Relaxed crystal structures

PbBiAsTe (P4/mmm), relaxed in r2SCAN+rVV10:
{"group": "P4/mmm", "cell": {"a": 4.41, "c": 6.19}, "sites": [["Pb", "1a", 0, 0, 0], ["As", "1c", 0.5, 0.5, 0], ["Te", "1b", 0, 0, 0.5], ["Bi", "1d", 0.5, 0.5, 0.5]]}

LaBi3As4 (Pm-3m), relaxed in r2SCAN+rVV10:
{"group": "Pm-3m", "cell": {"a": 6.04}, "sites": [["La", "1a", 0, 0, 0], ["Bi", "3c", 0, 0.5, 0.5], ["As", "1b", 0.5, 0.5, 0.5], ["As", "3d", 0.5, 0, 0]]}
